Relaxed structures: P63/mmc MoTe2(0001) on Pnma BaI2(001)

9 cells of MoTe2(0001) on 2 of BaI2(001), with [11-20] along [1-10]; the film is strained by −0.6% and −3.4% in the plane and +1.7% along its normal. The learned potential PET-MAD placed the film on the substrate, for up to three pairs of terminations. DFT then relaxed up to 6 Å on each side of the interface, with the rest of the substrate held and the rest of the film rigid, and the same atoms of each slab alone.

The interface (16 Ba, 32 I, 36 Mo and 72 Te atoms), relaxed in r2SCAN+rVV10:
156
Lattice="5.2851 8.8954 0 -5.2851 8.8954 0 0 0 61.44" pbc="T T F"
I -1.33 8.767 6.769
I 3.955 8.767 6.769
I 1.316 3.152 7.576
Ba -3.974 6.72 7.626
Ba 1.312 6.72 7.626
I 1.316 12.047 7.576
I -1.331 5.596 9.433
I -1.331 14.492 9.433
Ba -1.334 11.037 9.729
Ba 3.952 11.037 9.729
I -3.967 8.65 10.474
I 1.318 8.65 10.474
I 1.321 4.21 12.168
I 1.321 13.105 12.168
Ba -1.321 6.655 12.684
Ba -1.321 15.551 12.684
I -1.321 10.17 13.217
I 3.964 10.17 13.217
I -3.964 7.62 14.712
I 1.321 7.62 14.712
Ba 1.321 2.24 15.245
Ba 1.321 11.135 15.245
I -1.321 4.686 15.761
I -1.321 13.581 15.761
I -1.321 9.133 17.516
I 3.964 9.133 17.516
Ba -3.964 6.688 18.032
Ba 1.321 6.688 18.032
I 1.321 3.173 18.565
I 1.321 12.068 18.565
I -1.321 5.723 20.06
I -1.321 14.618 20.06
Ba -1.321 11.103 20.593
Ba 3.964 11.103 20.593
I -3.964 8.657 21.109
I 1.321 8.657 21.109
I 1.323 4.175 22.757
I 1.329 13.088 22.795
Ba -1.321 15.553 23.434
Ba -1.31 6.639 23.455
I -1.285 10.062 23.86
I 3.939 10.065 23.864
I -3.955 7.617 25.668
I 1.324 7.609 25.692
Ba -3.952 11.125 25.683
Ba 1.321 11.153 25.772
I -1.337 13.366 26.148
I -1.292 4.406 26.181
Te 0.922 3.117 29.499
Te -0.852 6.116 29.5
Te 2.673 6.093 29.485
Te 4.43 9.05 29.475
Te -2.608 9.059 29.491
Te 0.907 9.07 29.514
Te -0.834 11.987 29.547
Te 2.64 11.998 29.523
Te 0.906 14.968 29.472
Mo -0.851 2.143 31.306
Mo -2.614 5.117 31.308
Mo 0.91 5.12 31.306
Mo -4.375 8.07 31.293
Mo -0.852 8.092 31.328
Mo 2.671 8.079 31.312
Mo -2.618 11.035 31.333
Mo -0.854 14.009 31.313
Mo 0.912 11.03 31.369
Te 0.901 3.128 33.133
Te -0.853 6.088 33.133
Te 2.67 6.088 33.133
Te -2.628 9.042 33.142
Te 4.44 9.047 33.122
Te 2.689 12.025 33.147
Te 0.91 14.984 33.127
Te 0.916 9.034 33.164
Te -0.862 12.024 33.159
Te -0.852 2.159 36.659
Te -2.614 5.124 36.659
Te 0.91 5.124 36.659
Te -4.375 8.089 36.659
Te -0.852 8.089 36.659
Te 2.671 8.089 36.659
Te -2.614 11.054 36.659
Te 0.91 11.054 36.659
Te -0.852 14.02 36.659
Mo 0.91 3.136 38.481
Mo -0.852 6.101 38.481
Mo 2.671 6.101 38.481
Mo -2.614 9.066 38.481
Mo 0.91 9.066 38.481
Mo 4.433 9.066 38.481
Mo -0.852 12.031 38.481
Mo 2.671 12.031 38.481
Mo 0.91 14.997 38.481
Te -0.853 2.158 40.306
Te -2.615 5.123 40.306
Te 0.908 5.123 40.306
Te -4.377 8.088 40.306
Te -0.853 8.088 40.306
Te 2.67 8.088 40.306
Te -2.615 11.054 40.306
Te 0.908 11.054 40.306
Te -0.853 14.019 40.306
Te 0.907 3.141 43.901
Te -0.855 6.106 43.901
Te 2.669 6.106 43.901
Te -2.616 9.071 43.901
Te 0.907 9.071 43.901
Te 4.431 9.071 43.901
Te -0.855 12.036 43.901
Te 2.669 12.036 43.901
Te 0.907 15.001 43.901
Mo -0.854 2.163 45.724
Mo -2.616 5.128 45.724
Mo 0.907 5.128 45.724
Mo -4.378 8.093 45.724
Mo -0.854 8.093 45.724
Mo 2.669 8.093 45.724
Mo -2.616 11.059 45.724
Mo 0.907 11.058 45.724
Mo -0.854 14.024 45.724
Te 0.909 3.14 47.546
Te -0.853 6.105 47.546
Te 2.671 6.105 47.546
Te -2.615 9.07 47.546
Te 0.909 9.07 47.546
Te 4.432 9.07 47.546
Te -0.853 12.035 47.546
Te 2.671 12.035 47.546
Te 0.909 15 47.546
Te -0.846 2.177 51.059
Te -2.607 5.142 51.059
Te 0.916 5.142 51.059
Te -4.369 8.107 51.059
Te -0.846 8.107 51.059
Te 2.678 8.107 51.059
Te -2.608 11.072 51.059
Te 0.916 11.072 51.059
Te -0.846 14.037 51.059
Mo 0.915 3.152 52.88
Mo -0.847 6.118 52.88
Mo 2.676 6.118 52.88
Mo -2.609 9.083 52.88
Mo 0.915 9.083 52.88
Mo 4.438 9.083 52.88
Mo -0.847 12.048 52.88
Mo 2.677 12.048 52.88
Mo 0.915 15.013 52.88
Te -0.846 2.175 54.696
Te -2.608 5.14 54.696
Te 0.916 5.14 54.696
Te -4.37 8.105 54.696
Te -0.846 8.105 54.696
Te 2.677 8.105 54.696
Te -2.608 11.07 54.696
Te 0.915 11.07 54.696
Te -0.846 14.035 54.696

The strained slab of P63/mmc MoTe2(0001) alone (36 Mo and 72 Te atoms), relaxed in r2SCAN+rVV10:
108
Lattice="5.2851 8.8954 0 -5.2851 8.8954 0 0 0 38.4" pbc="T T F"
Te 0.914 3.134 6.614
Te -0.848 6.099 6.612
Te 2.675 6.1 6.613
Te -2.611 9.066 6.613
Te 0.914 9.067 6.61
Te 4.439 9.067 6.615
Te -0.847 12.033 6.609
Te 2.676 12.032 6.611
Te 0.915 14.996 6.614
Mo -0.849 2.158 8.429
Mo -2.611 5.123 8.43
Mo 0.912 5.122 8.429
Mo -4.372 8.087 8.43
Mo -0.849 8.089 8.428
Mo 2.674 8.088 8.428
Mo -2.61 11.054 8.428
Mo 0.913 11.054 8.428
Mo -0.849 14.02 8.429
Te 0.914 9.062 10.249
Te -0.85 12.029 10.248
Te 2.676 12.028 10.25
Te 0.913 3.131 10.251
Te -0.849 6.098 10.251
Te 2.673 6.099 10.251
Te -2.61 9.066 10.251
Te 4.437 9.066 10.251
Te 0.913 14.994 10.252
Te -0.852 2.184 13.754
Te -2.614 5.149 13.754
Te 0.91 5.149 13.754
Te -4.376 8.115 13.754
Te -0.852 8.115 13.754
Te 2.671 8.115 13.754
Te -2.614 11.08 13.754
Te 0.91 11.08 13.754
Te -0.852 14.045 13.754
Mo 0.91 3.161 15.576
Mo -0.852 6.127 15.576
Mo 2.671 6.126 15.576
Mo -2.614 9.092 15.576
Mo 0.91 9.092 15.576
Mo 4.433 9.092 15.576
Mo -0.852 12.057 15.576
Mo 2.671 12.057 15.576
Mo 0.91 15.022 15.576
Te -0.854 2.183 17.401
Te -2.615 5.149 17.401
Te 0.908 5.149 17.401
Te -4.377 8.114 17.401
Te -0.853 8.114 17.401
Te 2.67 8.114 17.401
Te -2.615 11.079 17.401
Te 0.908 11.079 17.401
Te -0.854 14.044 17.401
Te 0.907 3.166 20.996
Te -0.855 6.131 20.996
Te 2.669 6.131 20.996
Te -2.616 9.096 20.996
Te 0.907 9.096 20.996
Te 4.43 9.096 20.996
Te -0.855 12.061 20.996
Te 2.669 12.061 20.996
Te 0.907 15.026 20.996
Mo -0.855 2.188 22.818
Mo -2.616 5.154 22.818
Mo 0.907 5.154 22.818
Mo -4.378 8.119 22.818
Mo -0.855 8.119 22.818
Mo 2.669 8.119 22.818
Mo -2.616 11.084 22.818
Mo 0.907 11.084 22.818
Mo -0.854 14.049 22.818
Te 0.909 3.165 24.641
Te -0.853 6.13 24.641
Te 2.671 6.13 24.641
Te -2.615 9.095 24.641
Te 0.909 9.095 24.641
Te 4.432 9.095 24.641
Te -0.853 12.06 24.641
Te 2.671 12.06 24.641
Te 0.909 15.026 24.641
Te -0.846 2.202 28.154
Te -2.608 5.167 28.154
Te 0.916 5.167 28.154
Te -4.369 8.132 28.154
Te -0.846 8.132 28.154
Te 2.678 8.132 28.154
Te -2.608 11.097 28.154
Te 0.916 11.097 28.154
Te -0.846 14.063 28.154
Mo 0.915 3.178 29.975
Mo -0.847 6.143 29.975
Mo 2.676 6.143 29.975
Mo -2.609 9.108 29.975
Mo 0.915 9.108 29.975
Mo 4.438 9.108 29.975
Mo -0.847 12.073 29.975
Mo 2.676 12.073 29.975
Mo 0.915 15.038 29.975
Te -0.846 2.2 31.791
Te -2.608 5.165 31.791
Te 0.915 5.165 31.791
Te -4.37 8.13 31.791
Te -0.846 8.13 31.791
Te 2.677 8.13 31.791
Te -2.608 11.096 31.791
Te 0.915 11.096 31.791
Te -0.846 14.061 31.791
